Relaxed crystal structures

La10Bi8O27 (P1), relaxed in HSE06:
{"group": "P1", "cell": {"a": 8.189, "b": 10.432, "c": 10.452, "alpha": 70.6, "beta": 78.67, "gamma": 78.66}, "sites": [["La", "1a", 0, 0, 0], ["La", "1a", 0.0008, 0.6842, 0.31], ["La", "1a", 0.1698, 0.6785, 0.6403], ["La", "1a", 0.1749, 0.3421, 0.9506], ["La", "1a", 0.3384, 0.6766, 0.971], ["La", "1a", 0.4972, 0.7015, 0.304], ["La", "1a", 0.5027, 0.0086, 0.9667], ["La", "1a", 0.6749, 0.6478, 0.6454], ["La", "1a", 0.6778, 0.3356, 0.9515], ["La", "1a", 0.8351, 0.6781, 0.9698], ["Bi", "1a", 0.0055, 0.3464, 0.6463], ["Bi", "1a", 0.1744, 0.0014, 0.2994], ["Bi", "1a", 0.3317, 0.3656, 0.286], ["Bi", "1a", 0.3368, 0.979, 0.6675], ["Bi", "1a", 0.496, 0.3485, 0.6442], ["Bi", "1a", 0.6728, -0.0002, 0.2997], ["Bi", "1a", 0.8397, 0.3659, 0.2877], ["Bi", "1a", 0.8371, 0.98, 0.6678], ["O", "1a", 0.0426, 0.7507, 0.0763], ["O", "1a", 0.0716, 0.3845, 0.3252], ["O", "1a", 0.1138, 0.9191, 0.6223], ["O", "1a", 0.1305, 0.5869, 0.8811], ["O", "1a", 0.2037, 0.7848, 0.38], ["O", "1a", 0.2114, 0.0894, 0.0804], ["O", "1a", 0.2237, 0.3973, 0.7014], ["O", "1a", 0.2644, 0.9375, 0.8772], ["O", "1a", 0.3158, 0.5703, 0.2484], ["O", "1a", 0.373, 0.3883, 0.0828], ["O", "1a", 0.4102, 0.7689, 0.7097], ["O", "1a", 0.4498, 0.9482, 0.2531], ["O", "1a", 0.4628, 0.5678, 0.5552], ["O", "1a", 0.4673, 0.268, 0.8605], ["O", "1a", 0.5418, 0.7702, 0.0561], ["O", "1a", 0.5601, 0.0274, 0.7262], ["O", "1a", 0.6337, 0.5702, 0.8951], ["O", "1a", 0.7003, 0.0885, 0.0842], ["O", "1a", 0.7085, 0.783, 0.3908], ["O", "1a", 0.7261, 0.3969, 0.6981], ["O", "1a", 0.7731, 0.571, 0.249], ["O", "1a", 0.8256, 0.9383, 0.8777], ["O", "1a", 0.8472, 0.7701, 0.7087], ["O", "1a", 0.8882, 0.3851, 0.0851], ["O", "1a", 0.9479, 0.9453, 0.2486], ["O", "1a", 0.9682, 0.2563, 0.8648], ["O", "1a", 0.9735, 0.5626, 0.5605]]}

LaBiSc2O6 (Pmc21), relaxed in HSE06:
{"group": "Pmc2_1", "cell": {"a": 8.058, "b": 5.605, "c": 5.829}, "sites": [["La", "2a", 0, 0.2361, 0], ["Bi", "2b", 0.5, 0.2594, 0.0818], ["Sc", "4c", 0.2515, 0.2457, 0.5485], ["O", "2a", 0, 0.3487, 0.5839], ["O", "2b", 0.5, 0.1296, 0.5159], ["O", "4c", 0.1933, 0.0473, 0.2575], ["O", "4c", 0.3027, 0.4325, 0.8648]]}

LaBiIn2O6 (Pmn21), relaxed in HSE06:
{"group": "Pmn2_1", "cell": {"a": 8.183, "b": 6, "c": 5.634}, "sites": [["Bi", "2a", 0, 0.7888, 0.995], ["La", "2a", 0, 0.3067, 0.5186], ["In", "4b", 0.2481, 0.2424, 0.0018], ["O", "2a", 0, 0.2146, 0.1135], ["O", "2a", 0, 0.6969, 0.3697], ["O", "4b", 0.2045, 0.0715, 0.6716], ["O", "4b", 0.184, 0.5581, 0.8134]]}

LaBiAl2O6 (Pmc21), relaxed in HSE06:
{"group": "Pmc2_1", "cell": {"a": 7.534, "b": 5.376, "c": 5.4}, "sites": [["La", "2a", 0, 0.247, 0], ["Bi", "2b", 0.5, 0.26, 0.0612], ["Al", "4c", 0.2484, 0.2463, 0.4984], ["O", "2a", 0, 0.2969, 0.4924], ["O", "2b", 0.5, 0.2094, 0.4691], ["O", "4c", 0.2232, 0.0033, 0.7439], ["O", "4c", 0.2724, 0.485, 0.2238]]}

La2Bi3Ga3O12 (P63), relaxed in HSE06:
{"group": "P6_3", "cell": {"a": 10.215, "c": 7.458}, "sites": [["La", "2b", "1/3", "2/3", 0], ["La", "2b", "1/3", "2/3", 0.4714], ["Bi", "6c", 0.2905, 0.0186, 0.1962], ["Ga", "6c", 0.3981, 0.3729, 0.243], ["O", "6c", 0.3487, 0.5173, 0.2408], ["O", "6c", 0.6106, 0.4718, 0.2193], ["O", "6c", 0.3236, 0.2198, 0.0752], ["O", "6c", 0.3808, 0.282, 0.4624]]}

LaBiAl2O6 (R3), relaxed in HSEsol:
{"group": "R3", "cell": {"a": 5.322, "c": 13.016}, "sites": [["Bi", "3a", 0, 0, 0.278], ["La", "3a", 0, 0, 0.7611], ["Al", "3a", 0, 0, 0.0061], ["Al", "3a", 0, 0, 0.51], ["O", "9b", 0.5437, 0.0003, 0.2552], ["O", "9b", 0.4673, 0.0108, 0.75]]}

LaBiInGaO6 (Pc), relaxed in HSE06:
{"group": "Pn", "cell": {"a": 8.019, "b": 5.84, "c": 5.502, "beta": 90.24}, "sites": [["Bi", "2a", 0.015, 0.8055, 0.995], ["La", "2a", 0.0401, 0.3055, 0.5136], ["Ga", "2a", 0.2902, 0.2499, -0.0034], ["In", "2a", 0.7888, 0.2499, -0.0009], ["O", "2a", 0.0543, 0.2112, 0.0853], ["O", "2a", 1.0328, 0.7119, 0.3937], ["O", "2a", 0.2701, 0.079, 0.6805], ["O", "2a", 0.8546, 0.0295, 0.6902], ["O", "2a", 0.2417, 0.5367, 0.8057], ["O", "2a", 0.842, 0.5581, 0.7904]]}
